Relaxed structures from a DFT study of interstitial H in amorphous In-Ga-Zn oxide (In:Ga:Zn = 4:2:3)

They can include metastable forms and reference structures, such as a clean host or a free molecule. Learned potentials proposed many of the starting structures, and made any amorphous part.

A periodic cell (Ga16HIn32O96Zn24, charge +1), relaxed in r2SCAN:
169
Lattice="13.0345 0 0 0 13.0345 0 0 0 13.0345" pbc="T T T"
Zn 8.828 0.067 0.014
In 12.54 6.395 0.117
O 10.781 7.697 0.299
In 8.203 4.209 0.394
O 12.871 4.368 0.496
O 0.17 1.224 0.593
O 5.795 0.292 0.754
O 7.663 8.5 0.801
In 3.239 5.52 0.883
Zn 9.082 7.076 0.938
O 8.167 11.484 0.922
O 6.324 3.36 1.003
Zn 1.688 8.506 1.298
In 12.017 12.562 1.344
O 4.806 9.999 1.504
O 3.11 0.869 1.641
O 8.387 1.274 1.564
Ga 6.626 1.64 1.644
Zn 11.394 9.034 1.57
O 12.399 10.593 1.746
In 6.189 11.516 1.726
O 12.989 7.624 1.815
Ga 1.369 1.139 1.985
O 11.173 2.886 2.033
O 8.621 5.512 2.081
O 2.983 7.227 2.1
O 2.035 10.124 2.211
O 3.466 4.239 2.466
Zn 5.289 3.882 2.602
Zn 12.696 3.692 2.749
Zn 7.845 9.017 2.693
Zn 9.217 11.379 2.685
O 9.837 9.401 2.769
O 0.521 12.775 2.93
In 9.796 1.733 3
O 10.54 12.749 3.023
Zn 3.66 10.483 3.14
O 1.128 2.462 3.221
Ga 0.691 10.9 3.168
Zn 4.133 0.745 3.334
O 5.731 1.916 3.258
O 7.421 10.835 3.368
O 4.92 11.988 3.458
Ga 7.7 5.762 3.626
In 0.068 6.922 3.758
O 7.178 7.604 3.798
Ga 3.208 7.446 3.872
O 6.215 4.777 4.044
O 0.501 4.94 4.007
H 5.367 8.434 3.96
In 2.499 3.931 4.239
O 8.515 2.908 4.306
O 4.518 8.748 4.343
O 12.686 10.096 4.547
O 11.363 7.351 4.708
O 1.597 7.928 4.679
In 10.726 9.348 4.679
O 2.297 10.934 4.679
Zn 0.994 1.209 4.787
O 10.981 1.842 4.829
Zn 6.217 11.292 4.792
O 2.994 0.92 4.882
O 3.344 5.958 4.946
In 6.505 2.59 5.105
O 8.468 5.908 5.325
O 9.889 11.155 5.296
In 11.179 12.819 5.275
Ga 9.949 3.235 5.436
O 4.25 3.334 5.416
O 11.054 4.707 5.463
Ga 7.598 7.847 5.628
Zn 3.3 12.194 5.673
Ga 10.232 6.4 5.828
O 0.082 0.003 5.931
O 1.415 3.02 5.891
In 5.123 5.292 5.905
In 1.268 9.623 5.886
O 7.03 9.683 5.962
O 9.376 8.325 6.126
O 6.926 0.841 6.231
In 12.974 4.414 6.266
O 5.009 11.394 6.342
O 6.076 7.189 6.544
Zn 2.474 6.715 6.665
In 5.081 9.182 6.676
In 3.163 2.081 6.795
O 6.518 3.885 6.784
In 8.633 10.748 6.873
O 3 8.672 6.967
O 10.287 0.091 7.216
O 9.271 3.226 7.162
Zn 8.124 5.043 7.223
O 0.743 6.09 7.172
O 2.936 13.023 7.477
O 9.765 6.164 7.626
O 0.517 10.474 7.612
In 8.5 1.161 7.657
O 3.891 5.664 7.654
In 0.988 12.475 7.745
In 5.614 12.893 7.717
O 4.866 1.886 8.119
O 12.218 3.801 8.175
O 7.737 12.173 8.223
Ga 9.876 7.955 8.333
O 11.718 7.994 8.45
O 9.25 9.737 8.521
Ga 6.087 3.348 8.601
Ga 10.472 3.597 8.595
O 2.315 2.712 8.702
Ga 11.194 0.371 8.822
O 5.112 9.379 8.799
O 7.035 5.148 8.861
O 12.985 0.685 9.028
Zn 2.877 4.595 8.952
In 3.012 8.959 9.075
Zn 12.829 9.465 9.062
O 7.29 2.034 9.198
Zn 0.431 2.701 9.24
In 5.259 6.277 9.204
In 13.014 6.434 9.17
O 10.169 1.825 9.279
O 1.195 8.129 9.685
O 5.103 12.501 9.705
Zn 3.717 1.886 9.829
O 4.757 4.151 9.807
O 2.33 10.781 9.905
O 10.727 12.033 9.905
O 9.664 4.286 10.033
O 1.29 4.964 9.965
In 8.768 11.288 9.99
O 3.667 7.217 10.084
O 9.384 7.525 10.084
In 8.302 5.793 10.445
Ga 6.059 9.165 10.354
O 6.602 7.346 10.469
Ga 3.496 12.043 10.457
Zn 6.393 0.573 10.68
In 8.748 2.439 10.79
O 12.347 9.826 10.919
O 2.618 0.62 11.002
O 7.247 10.364 11.006
O 12.143 6.641 11.138
O 8.197 0.319 11.211
O 0.025 2.546 11.24
In 10.863 8.338 11.243
Zn 2.197 7.405 11.296
O 5.024 1.782 11.407
Zn 0.705 0.708 11.543
O 7.289 3.858 11.496
Zn 1.125 10.392 11.555
Ga 11.412 11.476 11.554
O 9.922 10.238 11.763
In 1.289 4.162 11.876
O 5.105 8.921 11.947
In 5.229 3.843 11.95
O 0.14 11.993 12.041
O 3.893 11.649 12.244
O 8.166 6.143 12.523
O 2.278 9.119 12.521
O 9.688 2.938 12.617
O 3.17 3.734 12.599
O 1.645 6.235 12.703
In 6.313 7.33 12.651
Zn 8.23 10.013 12.699
In 3.932 0.674 12.827
O 10.743 12.869 12.783
Ga 3.943 9.938 12.932
In 11.682 2.652 13.018
O 5.106 5.736 13.015

A periodic cell (Ga16HIn32O96Zn24, charge +1), relaxed in HSE06:
169
Lattice="13.0345 0 0 0 13.0345 0 0 0 13.0345" pbc="T T T"
Zn 8.81 0.059 0.012
In 11.694 2.725 0.01
In 12.572 6.416 0.111
O 10.797 7.683 0.3
In 8.196 4.199 0.39
O 12.871 4.404 0.385
O 0.1 1.239 0.62
O 5.766 0.304 0.807
O 7.674 8.483 0.775
In 3.248 5.512 0.891
Zn 9.088 7.056 0.908
O 8.129 11.475 0.909
O 6.327 3.365 1.02
Zn 1.716 8.482 1.3
In 11.999 12.549 1.342
O 4.8 10.018 1.5
O 3.072 0.893 1.62
O 8.379 1.281 1.569
Zn 11.398 9.019 1.581
Ga 6.623 1.651 1.663
O 12.387 10.591 1.742
In 6.175 11.521 1.736
O 12.998 7.607 1.829
Ga 1.333 1.149 1.983
O 11.141 2.966 2.055
O 8.605 5.501 2.066
O 2.996 7.204 2.118
O 2.024 10.091 2.24
O 3.45 4.241 2.482
Zn 5.274 3.875 2.622
Zn 7.844 9.023 2.666
Zn 9.203 11.392 2.659
O 9.835 9.423 2.759
O 0.514 12.759 2.9
In 9.786 1.758 2.987
Zn 12.602 3.616 2.984
O 10.516 12.777 3.023
Zn 3.65 10.477 3.145
O 1.114 2.451 3.245
Ga 0.674 10.889 3.151
Zn 4.121 0.746 3.309
O 5.732 1.921 3.278
O 7.415 10.84 3.358
O 4.908 11.988 3.461
Ga 7.683 5.766 3.605
In 0.073 6.918 3.767
O 7.158 7.601 3.756
Ga 3.209 7.435 3.885
H 5.357 8.424 3.956
O 6.214 4.772 4.052
O 0.492 4.942 4.068
O 8.521 2.883 4.331
In 2.496 3.934 4.257
O 4.513 8.74 4.335
O 12.703 10.056 4.528
O 11.368 7.36 4.691
O 1.599 7.902 4.703
In 10.733 9.364 4.652
O 2.3 10.944 4.695
Zn 1.024 1.194 4.803
O 11.005 1.887 4.791
Zn 6.199 11.285 4.785
O 3.01 0.928 4.881
O 3.349 5.953 4.959
In 6.509 2.598 5.116
O 8.469 5.906 5.292
O 9.931 11.164 5.332
In 11.15 12.866 5.267
Ga 9.954 3.246 5.447
O 4.24 3.344 5.433
O 11.059 4.718 5.497
Ga 7.583 7.85 5.576
Zn 3.314 12.203 5.681
Ga 10.216 6.427 5.794
O 1.416 3.029 5.905
In 5.123 5.292 5.911
In 1.281 9.623 5.869
O 7.004 9.684 5.938
O 0.052 13.03 5.897
O 9.347 8.36 6.013
O 6.928 0.865 6.252
In 12.979 4.42 6.315
O 5.017 11.405 6.362
O 6.077 7.194 6.501
Zn 2.486 6.717 6.674
In 5.086 9.175 6.684
In 3.163 2.081 6.799
O 6.514 3.892 6.785
In 8.63 10.682 6.837
O 3.015 8.677 6.969
O 10.297 0.173 7.199
O 9.279 3.228 7.17
Zn 8.12 5.054 7.219
O 0.765 6.074 7.215
O 2.886 0.008 7.463
O 9.726 6.225 7.586
O 0.542 10.471 7.594
In 8.497 1.159 7.661
O 3.912 5.67 7.667
In 0.954 12.476 7.697
In 5.644 12.895 7.715
O 4.865 1.879 8.113
O 12.214 3.75 8.179
O 7.776 12.139 8.187
Ga 9.9 7.927 8.383
O 11.735 7.983 8.465
O 9.245 9.686 8.486
Ga 6.088 3.342 8.597
Ga 10.474 3.561 8.608
O 2.318 2.71 8.707
Ga 11.175 0.369 8.824
O 5.126 9.384 8.792
Zn 2.878 4.583 8.941
O 7.032 5.15 8.866
O 12.965 0.656 9
Zn 12.844 9.468 9.049
In 3.032 8.971 9.067
O 7.294 2.034 9.188
Zn 0.431 2.651 9.243
In 5.253 6.249 9.237
In 0.025 6.47 9.198
O 10.162 1.815 9.31
O 1.227 8.156 9.688
O 5.102 12.527 9.686
Zn 3.715 1.865 9.829
O 4.767 4.143 9.813
O 2.366 10.769 9.922
In 8.779 11.226 9.943
O 10.703 12.02 9.891
O 9.649 4.281 10.018
O 1.326 5.01 9.98
O 3.701 7.257 10.088
O 9.411 7.495 10.118
Ga 6.057 9.145 10.349
In 8.299 5.781 10.444
O 6.604 7.333 10.472
Ga 3.513 12.044 10.459
Zn 6.388 0.596 10.677
In 8.746 2.44 10.804
O 12.344 9.834 10.905
O 2.625 0.603 11.018
O 7.253 10.354 10.963
O 12.184 6.682 11.143
O 8.181 0.367 11.232
O 0.058 2.539 11.241
Zn 2.233 7.423 11.306
In 10.883 8.335 11.259
O 5.009 1.783 11.43
O 7.28 3.833 11.509
Zn 1.126 10.399 11.542
Ga 11.399 11.463 11.543
Zn 0.702 0.708 11.561
O 9.913 10.208 11.726
In 1.301 4.178 11.857
In 5.225 3.837 11.959
O 5.139 8.923 11.961
O 0.125 11.995 12.032
O 3.939 11.653 12.235
O 8.155 6.118 12.511
O 2.295 9.141 12.53
O 9.704 2.958 12.621
O 3.171 3.764 12.594
In 6.319 7.316 12.647
O 1.675 6.265 12.722
Zn 8.22 10.015 12.675
In 3.933 0.659 12.834
O 10.713 12.777 12.802
Ga 3.962 9.942 12.921
O 5.107 5.735 13.012

A periodic cell (Ga16HIn32O96Zn24, charge +1), relaxed in r2SCAN:
169
Lattice="13.0345 0 0 0 13.0345 0 0 0 13.0345" pbc="T T T"
Zn 8.83 0.056 0.018
In 12.551 6.381 0.117
O 10.758 7.686 0.346
In 8.239 4.236 0.36
O 12.877 4.356 0.501
O 0.137 1.179 0.606
O 5.778 0.4 0.72
O 7.517 8.477 0.843
In 3.248 5.527 0.894
O 8.125 11.499 0.93
O 6.345 3.426 0.992
Zn 8.998 7.133 0.958
Zn 1.748 8.528 1.367
In 11.974 12.525 1.41
O 8.377 1.278 1.55
Zn 11.504 8.992 1.544
O 4.982 9.893 1.53
O 3.076 0.888 1.642
Ga 6.637 1.716 1.633
In 6.143 11.656 1.7
O 0.009 7.607 1.807
O 12.412 10.568 1.845
Ga 1.334 1.136 1.998
O 11.178 2.845 2.05
O 8.685 5.493 2.043
O 3.059 7.247 2.118
O 2.107 10.184 2.226
O 3.477 4.216 2.446
Zn 5.314 3.938 2.604
Zn 6.502 8.93 2.604
Zn 9.067 11.287 2.744
Zn 12.679 3.693 2.769
H 9.138 8.769 2.938
O 9.914 9.359 2.851
In 9.78 1.692 2.997
O 10.443 12.669 3.031
O 0.485 12.784 2.965
O 5.734 1.948 3.247
O 1.119 2.469 3.227
Ga 0.755 10.925 3.235
Zn 4.11 0.8 3.323
Zn 3.693 10.424 3.279
O 7.267 10.714 3.303
O 4.873 12.031 3.418
Ga 7.785 5.772 3.596
O 7.52 7.672 3.678
In 0.136 6.928 3.769
Ga 3.343 7.553 3.897
O 0.516 4.941 4.005
O 6.25 4.859 3.999
In 2.511 3.957 4.226
O 8.509 2.903 4.288
O 4.567 8.88 4.317
O 1.644 7.976 4.643
O 12.706 10.126 4.621
O 11.403 7.333 4.708
O 2.234 10.991 4.716
Zn 0.984 1.235 4.803
O 10.947 1.792 4.824
In 10.807 9.334 4.834
Zn 6.179 11.276 4.768
O 2.987 0.947 4.883
O 3.373 5.995 4.915
In 6.513 2.571 5.106
O 8.518 5.888 5.308
O 9.851 11.124 5.28
In 11.161 12.783 5.278
Ga 9.947 3.214 5.419
O 4.273 3.35 5.386
O 11.081 4.664 5.43
Ga 7.643 7.905 5.549
Zn 3.303 12.229 5.674
Ga 10.274 6.356 5.82
O 0.054 0.038 5.943
O 1.442 3.042 5.89
In 5.155 5.309 5.857
In 1.297 9.61 5.933
O 7.07 9.703 5.963
O 6.942 0.824 6.232
O 9.424 8.294 6.177
In 12.988 4.412 6.279
O 5 11.402 6.319
O 6.127 7.189 6.429
In 5.059 9.139 6.522
Zn 2.491 6.689 6.633
In 3.184 2.107 6.787
O 6.531 3.883 6.76
In 8.621 10.788 6.909
O 2.985 8.644 6.973
O 9.275 3.21 7.145
O 10.27 0.016 7.236
Zn 8.142 5.05 7.183
O 0.757 6.092 7.176
O 2.938 0.012 7.478
O 3.918 5.653 7.621
O 9.829 6.118 7.622
In 8.505 1.153 7.668
O 0.56 10.488 7.664
In 0.988 12.502 7.733
In 5.609 12.874 7.721
O 4.883 1.877 8.103
O 12.225 3.751 8.154
Ga 9.911 7.956 8.29
O 7.717 12.181 8.263
O 11.757 8.006 8.412
O 9.294 9.758 8.525
Ga 6.098 3.352 8.581
Ga 10.476 3.592 8.573
O 2.335 2.712 8.708
O 5.139 9.297 8.709
Ga 11.192 0.343 8.835
O 7.062 5.154 8.824
O 12.979 0.674 9.045
Zn 2.898 4.609 8.965
In 3.047 8.925 9.071
Zn 12.838 9.472 9.098
O 7.294 2.042 9.199
In 5.282 6.287 9.153
In 0.005 6.457 9.188
O 10.161 1.806 9.254
Zn 0.444 2.7 9.253
O 1.212 8.143 9.732
O 5.105 12.488 9.723
Zn 3.714 1.834 9.805
O 4.783 4.172 9.782
O 9.689 4.271 10.027
O 1.274 4.935 9.954
O 9.406 7.517 10.036
O 2.413 10.713 9.998
In 8.774 11.273 10.021
O 10.729 12.025 9.95
O 3.655 7.148 10.06
Ga 6.066 9.175 10.287
In 8.328 5.787 10.404
O 6.622 7.357 10.409
Ga 3.546 11.996 10.551
Zn 6.399 0.582 10.678
In 8.76 2.434 10.782
O 2.625 0.573 11.026
O 12.33 9.792 10.961
O 7.237 10.35 11.01
O 12.125 6.642 11.149
O 8.201 0.32 11.216
O 0.05 2.52 11.256
Zn 2.25 7.421 11.332
In 10.824 8.321 11.272
O 5.017 1.795 11.371
O 7.306 3.871 11.478
Zn 0.695 0.67 11.557
Zn 1.137 10.348 11.574
Ga 11.412 11.442 11.591
O 9.889 10.21 11.812
In 5.236 3.854 11.917
In 1.308 4.146 11.878
O 5.075 8.914 11.871
O 0.15 11.95 12.05
O 3.973 11.656 12.355
O 8.189 6.176 12.481
O 9.705 2.928 12.608
O 3.184 3.699 12.604
In 6.305 7.314 12.554
O 2.319 9.108 12.579
O 1.66 6.212 12.697
In 3.896 0.757 12.827
Zn 8.17 9.992 12.75
O 10.741 12.813 12.82
In 11.694 2.637 13.032
O 5.082 5.745 12.958
Ga 3.999 9.91 12.963

A periodic cell (Ga16HIn32O96Zn24, charge +1), relaxed in HSE06:
169
Lattice="13.0345 0 0 0 13.0345 0 0 0 13.0345" pbc="T T T"
Zn 8.817 0.05 0.014
In 11.703 2.709 0.025
In 12.58 6.407 0.108
O 10.779 7.686 0.341
In 8.228 4.227 0.353
O 12.873 4.396 0.393
O 0.064 1.195 0.636
O 5.75 0.408 0.771
O 7.539 8.459 0.792
In 3.259 5.527 0.901
Zn 9.016 7.107 0.923
O 8.087 11.489 0.908
O 6.351 3.426 1.013
Zn 1.776 8.508 1.371
In 11.959 12.513 1.416
O 4.997 9.892 1.52
O 3.038 0.912 1.621
O 8.369 1.27 1.563
Zn 11.517 8.977 1.566
Ga 6.635 1.722 1.654
In 6.126 11.656 1.702
O 0.017 7.593 1.823
O 12.407 10.569 1.848
Ga 1.299 1.149 1.995
O 8.664 5.486 2.024
O 11.144 2.927 2.072
O 3.074 7.232 2.142
O 2.099 10.156 2.256
O 3.463 4.229 2.463
Zn 6.566 8.942 2.527
Zn 5.298 3.927 2.622
Zn 9.057 11.305 2.704
H 9.155 8.784 2.94
O 9.918 9.38 2.852
O 0.482 12.774 2.942
In 9.772 1.716 2.985
Zn 12.594 3.63 2.987
O 10.424 12.695 3.035
O 1.104 2.462 3.248
Ga 0.745 10.919 3.233
Zn 4.097 0.795 3.299
O 5.733 1.947 3.268
Zn 3.68 10.416 3.298
O 7.266 10.726 3.286
O 4.861 12.023 3.411
Ga 7.771 5.77 3.579
O 7.503 7.664 3.647
In 0.134 6.924 3.78
Ga 3.336 7.544 3.918
O 6.247 4.854 4.006
O 0.51 4.945 4.061
In 2.507 3.962 4.242
O 8.511 2.88 4.309
O 4.518 8.891 4.364
O 12.725 10.072 4.603
O 11.399 7.337 4.691
O 1.638 7.939 4.681
O 2.218 11.008 4.733
Zn 1.012 1.216 4.813
O 10.964 1.83 4.791
In 10.816 9.345 4.822
Zn 6.154 11.255 4.753
O 3.003 0.952 4.88
O 3.378 5.988 4.931
In 6.514 2.576 5.116
O 8.523 5.874 5.276
O 9.894 11.133 5.324
In 11.13 12.83 5.279
Ga 9.948 3.223 5.429
O 4.262 3.358 5.402
O 11.092 4.666 5.458
Ga 7.629 7.914 5.506
Zn 3.309 12.236 5.685
Ga 10.26 6.369 5.79
O 0.026 0.028 5.914
O 1.441 3.047 5.9
In 5.154 5.309 5.862
In 1.31 9.607 5.924
O 7.047 9.707 5.939
O 9.401 8.316 6.1
O 6.947 0.85 6.252
In 12.994 4.411 6.327
O 5.005 11.418 6.331
O 6.13 7.192 6.392
In 5.053 9.129 6.525
Zn 2.495 6.692 6.644
In 3.18 2.105 6.789
O 6.524 3.889 6.761
In 8.609 10.737 6.879
O 2.985 8.649 6.985
O 10.277 0.093 7.226
O 9.284 3.211 7.153
Zn 8.136 5.06 7.178
O 0.775 6.07 7.218
O 2.885 0.031 7.464
O 3.936 5.66 7.634
O 9.801 6.164 7.588
O 0.573 10.488 7.647
In 8.502 1.156 7.675
In 0.952 12.501 7.692
In 5.638 12.877 7.715
O 4.88 1.869 8.095
O 12.221 3.711 8.166
O 7.749 12.154 8.231
Ga 9.931 7.937 8.31
O 11.771 7.997 8.425
O 9.293 9.721 8.488
Ga 6.097 3.345 8.576
Ga 10.478 3.559 8.588
O 2.337 2.709 8.712
O 5.148 9.311 8.697
Ga 11.175 0.346 8.841
O 7.061 5.153 8.828
O 12.962 0.651 9.021
Zn 2.899 4.594 8.954
In 3.064 8.936 9.067
Zn 12.853 9.472 9.086
O 7.294 2.041 9.191
In 5.276 6.258 9.181
In 0.043 6.486 9.211
O 10.151 1.801 9.284
Zn 0.446 2.657 9.26
O 1.241 8.162 9.735
O 5.1 12.52 9.702
Zn 3.712 1.809 9.801
O 4.793 4.163 9.785
O 10.71 12.019 9.941
O 9.675 4.265 10.018
O 1.306 4.975 9.97
O 9.429 7.5 10.049
O 2.447 10.701 10.014
In 8.791 11.219 9.975
O 3.693 7.192 10.069
Ga 6.067 9.158 10.272
In 8.336 5.784 10.392
O 6.626 7.347 10.399
Ga 3.564 11.996 10.55
Zn 6.394 0.604 10.674
In 8.755 2.437 10.798
O 2.632 0.554 11.045
O 12.333 9.798 10.951
O 7.241 10.348 10.959
O 8.186 0.366 11.236
O 12.16 6.676 11.151
O 0.081 2.514 11.262
Zn 2.28 7.434 11.339
In 10.844 8.317 11.272
O 4.998 1.795 11.394
O 7.293 3.844 11.494
Zn 0.691 0.671 11.572
Zn 1.144 10.356 11.568
Ga 11.404 11.429 11.581
O 9.88 10.182 11.764
In 5.228 3.848 11.924
In 1.316 4.165 11.864
O 5.115 8.913 11.877
O 0.14 11.953 12.04
O 4.015 11.653 12.346
O 8.185 6.151 12.459
In 6.315 7.292 12.534
O 9.717 2.941 12.615
O 3.184 3.741 12.6
O 2.341 9.127 12.589
O 1.686 6.244 12.718
Zn 8.161 10.001 12.708
In 3.898 0.733 12.834
O 10.713 12.717 12.846
O 5.09 5.743 12.961
Ga 4.025 9.907 12.95

A periodic cell (Ga16HIn32O96Zn24, charge +1), relaxed in r2SCAN:
169
Lattice="13.0345 0 0 0 13.0345 0 0 0 13.0345" pbc="T T T"
O 5.128 5.747 0.019
In 11.677 2.74 0.092
In 12.551 6.43 0.071
O 12.861 4.416 0.32
O 10.801 7.719 0.277
In 8.216 4.257 0.354
O 0.047 1.197 0.606
O 5.748 0.333 0.787
In 3.236 5.577 0.907
Zn 9.103 7.101 0.947
O 7.627 8.478 0.852
O 8.137 11.443 0.915
O 6.36 3.384 0.99
Zn 1.692 8.452 1.231
In 12.063 12.388 1.29
O 4.708 10.118 1.508
O 3.04 1.004 1.608
O 8.357 1.175 1.554
Ga 6.632 1.669 1.644
Zn 11.464 8.95 1.658
O 12.604 10.449 1.715
In 6.185 11.53 1.72
O 12.988 7.533 1.876
Ga 1.279 1.117 1.96
O 8.634 5.52 2.046
O 11.114 2.993 2.132
O 3 7.255 2.113
Zn 5.351 3.946 2.575
O 3.524 4.409 2.62
O 2.091 9.63 2.728
Zn 9.209 11.262 2.659
Zn 7.792 8.923 2.759
O 9.873 9.312 2.796
In 9.812 1.61 2.925
O 0.582 12.65 2.857
O 10.564 12.621 2.982
O 5.698 1.981 3.242
Zn 3.707 10.579 3.241
Zn 4.128 0.782 3.255
O 0.935 2.349 3.262
Zn 12.395 3.607 3.349
O 7.396 10.748 3.349
Ga 0.735 10.788 3.252
O 4.949 12.077 3.459
H 3.77 5.673 3.741
Ga 7.871 5.665 3.696
In 0.219 6.883 3.817
Ga 3.27 7.964 3.786
O 7.572 7.501 4.014
O 6.321 4.732 4.062
O 0.655 4.891 4.138
O 8.506 2.762 4.193
In 2.415 3.575 4.166
O 3.827 6.277 4.528
O 4.474 9.157 4.515
O 12.682 9.901 4.546
In 10.722 9.176 4.73
Zn 0.981 0.989 4.78
O 2.992 1.014 4.806
O 10.938 1.743 4.773
O 11.429 7.212 4.758
O 2.119 11.132 4.781
Zn 6.17 11.166 4.762
O 1.708 7.783 4.931
In 6.564 2.582 5.065
In 11.108 12.729 5.232
Ga 9.901 3.204 5.329
O 11.282 4.455 5.267
O 8.776 5.378 5.28
O 9.896 10.996 5.274
O 4.087 3.473 5.447
Zn 3.335 12.288 5.659
Ga 10.387 6.142 5.844
Ga 7.577 7.988 5.793
O 1.306 2.799 5.932
In 5.147 5.328 5.852
In 1.265 9.639 5.93
O 13.015 12.924 5.917
O 7.101 9.775 6.089
O 6.938 0.885 6.258
O 9.391 7.988 6.347
O 5.008 11.487 6.337
In 0.041 4.331 6.379
In 4.999 9.272 6.616
O 6.453 3.862 6.75
Zn 2.42 6.871 6.67
O 6.111 7.209 6.665
In 3.113 2.139 6.845
In 8.672 11.024 6.925
O 9.284 3.163 7.07
Zn 8.143 4.949 7.139
O 2.947 8.781 7.066
O 0.798 6.027 7.23
O 10.161 12.97 7.192
O 2.864 0.065 7.449
O 3.837 5.761 7.509
O 10.09 5.693 7.629
O 0.441 10.478 7.625
In 8.493 1.246 7.694
In 0.948 12.45 7.719
In 5.609 12.959 7.719
O 4.815 1.939 8.13
Ga 9.905 8.108 8.232
O 12.269 3.901 8.312
O 11.729 8 8.307
O 7.672 12.28 8.31
Ga 10.435 3.903 8.47
O 9.298 9.876 8.483
Ga 6.052 3.4 8.587
Ga 11.114 0.374 8.784
O 2.267 2.83 8.76
O 7.084 5.202 8.755
O 5.112 9.408 8.775
Zn 2.899 4.705 8.919
O 12.911 0.67 8.956
In 5.334 6.422 8.985
In 12.92 6.395 9.124
Zn 12.822 9.43 9.062
O 10.132 1.873 9.163
O 7.246 2.104 9.22
Zn 0.366 2.596 9.249
In 3.008 9.013 9.156
O 1.18 8.1 9.64
O 4.778 4.29 9.74
O 5.051 12.592 9.697
Zn 3.662 1.921 9.835
O 9.391 7.513 9.896
O 2.29 10.837 9.915
O 10.668 12.089 9.939
O 3.746 7.243 10.014
In 8.715 11.333 10.025
O 9.668 4.299 10.056
O 1.458 5.235 10.098
Ga 6.033 9.186 10.343
In 8.289 5.811 10.397
O 6.608 7.372 10.436
Ga 3.466 12.092 10.465
Zn 6.372 0.671 10.644
In 8.799 2.469 10.76
O 12.302 9.811 10.901
O 2.575 0.661 11.019
Zn 2.147 7.025 11.034
O 7.206 10.382 11.023
O 12.081 6.642 11.077
O 8.169 0.365 11.207
O 0.054 2.522 11.232
In 10.793 8.313 11.208
O 4.985 1.867 11.389
O 7.297 3.908 11.468
Ga 11.364 11.429 11.533
Zn 0.659 0.694 11.586
Zn 1.079 10.372 11.559
O 9.854 10.18 11.707
In 5.227 3.927 11.898
In 1.303 4.13 11.856
O 5.096 8.938 11.952
O 0.092 11.976 12.066
O 3.929 11.713 12.226
O 8.211 6.208 12.474
O 9.682 2.907 12.648
O 3.182 3.799 12.642
In 6.313 7.338 12.621
O 2.246 9.276 12.612
O 1.657 6.334 12.739
Zn 8.194 9.972 12.707
In 3.927 0.732 12.818
O 10.678 12.679 12.839
Ga 3.933 9.989 12.907
Zn 8.79 0.026 13.024
